Relaxed crystal structures

KAg2PrI6 (C2), relaxed in r2SCAN+rVV10:
{"group": "C2", "cell": {"a": 7.876, "b": 14.046, "c": 7.415, "beta": 103.19}, "sites": [["K", "2a", 0, 0, 0], ["Ag", "2a", 0, 0.6467, 0], ["Ag", "2b", 0, 0.4129, 0.5], ["Pr", "2a", 0, 0.3282, 0], ["I", "4c", 0.1939, 0.4979, 0.261], ["I", "4c", 0.2296, 0.8151, 0.2535], ["I", "4c", 0.2509, 0.179, 0.2378]]}

ZrSnI6 (P-31c), relaxed in r2SCAN+rVV10:
{"group": "P-31c", "cell": {"a": 7.501, "c": 13.548}, "sites": [["Zr", "2a", 0, 0, 0.25], ["Sn", "2c", "1/3", "2/3", 0.25], ["I", "12i", -0.0067, 0.3077, 0.126]]}

LiPbI3 (P21/m), relaxed in r2SCAN+rVV10:
{"group": "P2_1/m", "cell": {"a": 7.64, "b": 4.647, "c": 10.926, "beta": 92.13}, "sites": [["Li", "2e", 0.1263, 0.25, 0.4139], ["Pb", "2e", 0.404, 0.25, 0.8318], ["I", "2e", 0.0403, 0.25, 0.6627], ["I", "2e", 0.4673, 0.25, 0.3449], ["I", "2e", 0.7603, 0.25, -0.0046]]}

LiPbI3 (R-3), relaxed in r2SCAN+rVV10:
{"group": "R-3", "cell": {"a": 7.735, "c": 21.391}, "sites": [["Pb", "6c", 0, 0, 0.3442], ["Li", "6c", 0, 0, 0.1581], ["I", "18f", 0.3246, 0.0144, 0.2443]]}

LiAgI2 (P3m1), relaxed in r2SCAN+rVV10:
{"group": "P3m1", "cell": {"a": 4.569, "c": 7.409}, "sites": [["Li", "1a", 0, 0, 0], ["Ag", "1b", "1/3", "2/3", 0.4885], ["I", "1a", 0, 0, 0.6267], ["I", "1b", "1/3", "2/3", 0.1082]]}

LiAgI2 (I-42d), relaxed in r2SCAN+rVV10:
{"group": "I-42d", "cell": {"a": 6.446, "c": 12.863}, "sites": [["Li", "4a", 0, 0, 0], ["Ag", "4b", 0, 0, 0.5], ["I", "8d", 0.2369, 0.25, 0.125]]}
